Relaxed surfaces of HfZr2N4 (Pnma)

Miller indices refer to the conventional cell with roughly a = 9.7 Å, b = 3.3 Å, c = 10.8 Å. A slab's termination, or an adsorbate's site, needn't be the most stable one. Unless it was free, the lattice is the bulk crystal's, which may come from another functional.

A (100) slab (8 Hf, 32 N and 16 Zr atoms), relaxed in r2SCAN+rVV10:
56
Lattice="3.2598 0 0 0 10.7878 0 0 0 34.7819" pbc="T T F"
N 2.445 2.451 7.595
Zr 0.815 3.496 8.091
N 0.815 5.617 8.366
N 0.815 10.673 9.012
Hf 2.445 1.087 9.243
Zr 2.445 6.491 9.204
N 0.815 2.665 10.018
N 2.445 8.207 10.297
Hf 0.815 9.455 10.656
N 2.445 5.541 11.015
Zr 0.815 4.28 11.376
N 2.445 0.215 11.483
Zr 0.815 1.463 12.296
N 2.445 3.033 12.468
Zr 2.445 7.058 12.584
N 0.815 8.51 12.682
N 0.815 5.547 13.506
Zr 2.445 9.76 13.928
N 0.815 0.324 13.972
Hf 2.445 4.053 14.336
N 2.445 7.795 14.855
N 0.815 2.989 15.081
Hf 0.815 6.723 15.576
Zr 0.815 1.013 16.028
N 2.445 10.486 15.966
N 2.445 5.203 16.322
Zr 0.815 3.787 17.216
N 2.445 2.297 17.324
N 0.815 7.691 17.458
Zr 2.445 9.181 17.566
N 0.815 10.597 18.46
N 0.815 5.092 18.816
Zr 2.445 6.407 18.754
Hf 2.445 1.329 19.206
N 2.445 8.383 19.701
N 0.815 2.401 19.927
Hf 0.815 9.447 20.445
N 2.445 5.718 20.81
Zr 0.815 4.366 20.854
N 2.445 0.153 21.276
N 2.445 3.116 22.1
Zr 0.815 1.664 22.198
N 0.815 8.427 22.314
Zr 2.445 6.857 22.486
N 0.815 5.609 23.299
Zr 2.445 9.673 23.406
N 0.815 0.147 23.767
Hf 2.445 4.061 24.126
N 0.815 2.813 24.485
N 2.445 8.059 24.764
Hf 0.815 6.481 25.539
Zr 0.815 1.097 25.578
N 2.445 5.279 25.77
N 2.445 0.223 26.416
Zr 2.445 8.89 26.691
N 0.815 7.845 27.187

A (101) slab (8 Hf, 32 N and 16 Zr atoms), relaxed in r2SCAN+rVV10:
56
Lattice="3.2598 0 0 0 14.5159 0 0 0 30.1495" pbc="T T F"
N 2.445 11.689 7.612
Zr 0.815 10.638 8.429
Hf 2.445 13.567 8.431
N 2.445 8.977 8.844
N 2.445 1.125 8.96
N 2.445 6.092 9.264
Hf 0.815 7.483 9.275
N 0.815 13.311 9.545
Zr 2.445 4.217 10.076
Zr 0.815 1.067 10.278
N 0.815 10.805 10.504
N 0.815 3.164 10.725
N 0.815 7.922 11.265
Zr 2.445 9.809 11.316
Zr 0.815 12.731 11.644
N 2.445 14.437 11.628
N 2.445 4.884 12.023
Zr 2.445 6.944 12.388
N 2.445 11.651 12.45
Zr 0.815 3.895 12.918
N 2.445 8.965 13.402
N 0.815 1.84 13.454
Hf 2.445 0.528 13.603
N 0.815 6.471 13.933
N 0.815 13.442 14.168
Zr 2.445 11.856 14.478
N 2.445 3.843 14.7
Hf 0.815 8.704 14.676
N 0.815 10.673 15.449
Hf 2.445 5.812 15.473
Zr 0.815 2.66 15.671
N 2.445 1.074 15.982
N 2.445 8.045 16.217
Hf 0.815 13.988 16.546
N 0.815 5.551 16.748
N 2.445 12.676 16.695
Zr 2.445 10.621 17.231
N 0.815 2.865 17.699
Zr 0.815 7.572 17.762
N 0.815 9.632 18.126
N 0.815 0.079 18.522
Zr 2.445 1.785 18.506
Zr 0.815 4.707 18.834
N 2.445 6.594 18.885
N 2.445 11.352 19.425
N 2.445 3.711 19.645
Zr 2.445 13.449 19.872
Zr 0.815 10.299 20.074
N 2.445 1.204 20.605
Hf 2.445 7.033 20.875
N 0.815 8.424 20.886
N 0.815 13.391 21.189
N 0.815 5.539 21.306
Hf 0.815 0.949 21.718
Zr 2.445 3.878 21.72
N 0.815 2.827 22.537

A (111) slab (16 Hf, 64 N and 32 Zr atoms), relaxed in r2SCAN+rVV10:
112
Lattice="10.245 0 0 1.0372 11.2217 0 0 0 28.2243" pbc="T T F"
N 8.964 9.394 7.807
Zr 4.213 9.885 8.007
N 5.95 8.778 8.2
N 4.401 0.206 8.418
N 10.243 6.07 8.487
Hf 10.689 10.177 8.693
Zr 8.853 7.567 8.805
Zr 7.261 10.213 8.814
N 3.345 8.174 8.94
Hf 5.229 7.13 9.328
N 2.446 10.857 9.255
Zr 1.771 6.749 9.449
N 7.111 6.029 9.521
N 0.872 2.888 9.648
Zr 9.731 4.457 9.763
N 10.809 8.494 9.794
N 4.046 5.404 9.993
N 8.795 0.01 10.109
Zr 4.032 0.855 10.337
Hf 6.122 4.282 10.372
N 7.825 3.097 10.498
N 8.015 8.606 10.556
Hf 0.516 1.21 10.678
Zr 2.653 3.736 10.715
N 1.246 5.228 10.691
N 6.911 11.22 10.695
Zr 2.81 9.293 10.802
N 4.74 2.771 10.999
N 5.384 7.739 11.218
Zr 7.477 1.213 11.352
N 4.447 10.384 11.438
Hf 9.78 9.347 11.528
N 9.082 5.368 11.613
Zr 7.569 6.774 11.639
N 2.204 1.736 11.793
N 2.386 7.436 11.871
Zr 6.376 9.547 11.905
Hf 4.123 6.332 12.142
N 6.172 5.016 12.326
N 1.52 10.188 12.33
N 9.49 1.744 12.363
Zr 0.705 5.899 12.547
Zr 8.506 3.686 12.721
N 9.921 7.768 12.827
N 3.023 4.496 12.903
N 8.705 10.479 12.975
Hf 4.994 3.206 13.113
Zr 2.843 0.005 13.308
N 6.781 2.132 13.362
N 7.017 7.731 13.543
Zr 1.708 2.781 13.635
N 10.423 4.156 13.611
N 5.804 10.367 13.735
Hf 9.628 0.236 13.75
Zr 1.821 8.41 13.792
N 3.814 1.813 14.093
N 4.356 6.856 14.132
Zr 6.349 0.259 14.432
Hf 8.788 8.433 14.474
N 3.404 9.524 14.489
N 7.992 4.513 14.613
Zr 6.462 5.887 14.589
N 1.154 0.937 14.681
N 1.39 6.536 14.863
Zr 5.327 8.664 14.916
Hf 3.177 5.463 15.111
N 10.748 9.411 15.249
N 5.147 4.172 15.321
N 8.495 0.9 15.398
Zr 9.91 4.983 15.503
Zr 7.465 2.77 15.677
N 1.999 3.653 15.898
N 8.925 6.925 15.861
N 7.687 9.702 15.894
Hf 4.048 2.336 16.082
Zr 2.832 10.343 16.319
N 5.785 1.233 16.353
N 5.966 6.933 16.431
Zr 0.602 1.894 16.585
N 9.333 3.301 16.611
Hf 9.673 10.543 16.696
N 4.761 9.506 16.787
Zr 0.693 7.455 16.873
N 2.786 0.929 17.007
N 3.43 5.897 17.225
Zr 6.398 10.597 17.422
N 6.925 3.44 17.533
Zr 5.518 4.933 17.509
Hf 7.655 7.458 17.547
N 2.297 8.67 17.529
N 0.156 0.062 17.668
N 10.59 5.571 17.726
Hf 2.048 4.387 17.852
Zr 4.138 7.813 17.887
N 9.62 8.658 18.115
N 4.125 3.264 18.232
N 7.607 0.174 18.43
Zr 8.684 4.211 18.462
N 7.299 5.78 18.576
N 1.06 2.639 18.703
Zr 6.4 1.919 18.776
Hf 2.941 1.538 18.896
N 6.762 9.033 18.969
N 4.825 0.494 19.284
Zr 9.563 1.102 19.42
Zr 1.947 9.677 19.411
Hf 8.764 9.713 19.531
N 8.173 2.599 19.737
N 3.77 8.462 19.807
N 3.258 11.112 20.025
Zr 4.995 10.005 20.217
N 10.489 10.497 20.418

A (201) slab (12 Hf, 48 N and 24 Zr atoms), relaxed in r2SCAN+rVV10 with the first 39 atoms held:
84
Lattice="3.2598 0 0 0 23.6609 0 0 0 28.8284" pbc="T T F"
Zr 2.445 5.417 11.897
N 2.445 13.606 11.88
N 0.815 16.365 11.928
N 2.445 7.608 12.005
N 2.445 21.801 12.087
N 2.445 1.05 12.206
Hf 0.815 8.898 12.201
N 2.445 10.581 12.218
N 2.445 18.944 12.228
Zr 0.815 12.221 12.441
N 0.815 4.229 12.472
Hf 2.445 15.262 13.2
Hf 0.815 18.235 13.323
N 2.445 5.608 14.051
Zr 2.445 21.277 14.081
Hf 2.445 0.939 14.322
N 0.815 8.787 14.316
N 0.815 14.554 14.294
N 0.815 22.917 14.305
N 0.815 11.696 14.436
N 0.815 2.229 14.517
Zr 0.815 4.42 14.626
N 2.445 17.132 14.594
N 0.815 19.892 14.643
Zr 2.445 10.478 14.944
Zr 2.445 7.449 14.981
Zr 0.815 13.182 16.007
Zr 0.815 16.212 15.97
N 2.445 3.769 16.308
Zr 2.445 19.241 16.325
N 0.815 6.528 16.357
N 2.445 21.432 16.433
N 2.445 11.964 16.515
N 2.445 0.744 16.646
N 2.445 14.874 16.635
Hf 0.815 22.722 16.629
N 2.445 9.107 16.656
Zr 0.815 2.384 16.869
N 0.815 18.053 16.9
N 0.815 2.874 7.814
N 2.445 5.966 8.176
Hf 0.815 4.804 8.703
Hf 2.445 1.962 8.783
Zr 2.445 7.411 9.634
N 2.445 15.368 9.556
N 0.815 0.947 9.828
N 0.815 9.154 9.883
N 0.815 18.551 9.914
N 0.815 21.5 9.947
Hf 2.445 10.756 10.072
N 0.815 12.077 10.075
N 2.445 3.458 10.221
Zr 0.815 14.392 10.266
N 0.815 6.136 10.383
Zr 2.445 20.348 10.449
Zr 2.445 17.334 10.462
Zr 0.815 22.991 11.353
Zr 0.815 2.402 11.517
Hf 2.445 5.356 17.683
Hf 0.815 8.25 17.728
Zr 2.445 11.12 18.377
N 0.815 4.624 18.714
Hf 2.445 14.516 18.662
N 2.445 19.336 18.722
N 0.815 12.914 18.757
Zr 2.445 21.314 18.757
N 0.815 1.876 18.868
N 2.445 7.316 19.037
N 0.815 9.943 19.016
N 0.815 15.829 18.958
N 0.815 22.605 19.046
Zr 0.815 18.001 19.094
Zr 2.445 0.785 19.416
Zr 0.815 3.278 20.533
Zr 0.815 6.252 20.5
Zr 2.445 9.113 20.669
N 2.445 17.255 20.696
Hf 0.815 12.606 20.814
N 2.445 11.344 20.898
N 2.445 2.019 20.99
N 2.445 5.001 21.04
N 2.445 14.293 21.044
Zr 0.815 15.895 21.088
N 0.815 8.169 21.426
